Relaxed surfaces of Ti2GaC (P63/mmc)

Miller indices refer to the conventional cell with roughly a = 3.1 Å, c = 13.3 Å. A slab's termination, or an adsorbate's site, needn't be the most stable one. Unless it was free, the lattice is the bulk crystal's, which may come from another functional.

A (0001) slab (2 C, 2 Ga and 4 Ti atoms), relaxed in RPBE with the first 3 atoms held:
8
Lattice="3.1 0 0 -1.55 2.6846 0 0 0 26.0231" pbc="T T F"
C 0 0 10.743
Ti 0 1.79 11.888
Ga 1.55 0.895 14.135
Ga 0 1.79 7.371
Ti 1.55 0.895 9.582
Ti 0 1.79 16.369
C 0 0 17.539
Ti 1.55 0.895 18.655

A (0001) slab with CO added as an adsorbate (7 C, 6 Ga, 1 O and 12 Ti atoms), relaxed in RPBE with the first 15 atoms held:
26
Lattice="0 5.3693 0 -4.6499 2.6846 0 0 0 26.0231" pbc="T T F"
Ga -3.1 1.79 6.121
Ga 0 1.79 6.121
Ga -1.55 4.474 6.121
Ti -1.55 0.895 8.332
Ti -3.1 3.58 8.332
Ti 0 3.58 8.332
C 0 0 9.493
C -1.55 2.685 9.493
C -3.1 5.369 9.493
Ti -3.1 1.79 10.638
Ti 0 1.79 10.638
Ti -1.55 4.474 10.638
Ga -1.55 0.895 12.885
Ga -3.1 3.58 12.885
Ga 0 3.58 12.885
Ti -4.648 4.471 15.138
Ti -1.55 4.474 15.138
Ti -3.108 7.152 15.055
C -1.567 2.672 16.225
C -3.099 5.368 16.262
C -4.648 8.051 16.262
Ti -1.612 0.935 17.421
Ti -3.094 3.501 17.422
Ti -4.561 6.313 17.459
C -3.186 7.107 18.698
O -2.073 2.38 19.028

A (0001) slab with CO added as an adsorbate (7 C, 6 Ga, 1 O and 12 Ti atoms), relaxed in RPBE with the first 15 atoms held:
26
Lattice="0 5.3693 0 -4.6499 2.6846 0 0 0 26.0231" pbc="T T F"
Ga -3.1 1.79 6.121
Ga 0 1.79 6.121
Ga -1.55 4.474 6.121
Ti -1.55 0.895 8.332
Ti -3.1 3.58 8.332
Ti 0 3.58 8.332
C 0 0 9.493
C -1.55 2.685 9.493
C -3.1 5.369 9.493
Ti -3.1 1.79 10.638
Ti 0 1.79 10.638
Ti -1.55 4.474 10.638
Ga -1.55 0.895 12.885
Ga -3.1 3.58 12.885
Ga 0 3.58 12.885
Ti 0 1.812 15.124
Ti -1.564 4.459 15.119
Ti -3.086 7.144 15.119
C 0 0.01 16.139
C -1.553 2.681 16.324
C -3.097 5.365 16.324
Ti -1.482 0.862 17.401
Ti -3.168 3.547 17.401
Ti 0 3.656 17.428
C 0 5.195 18.723
O 0 1.147 18.949
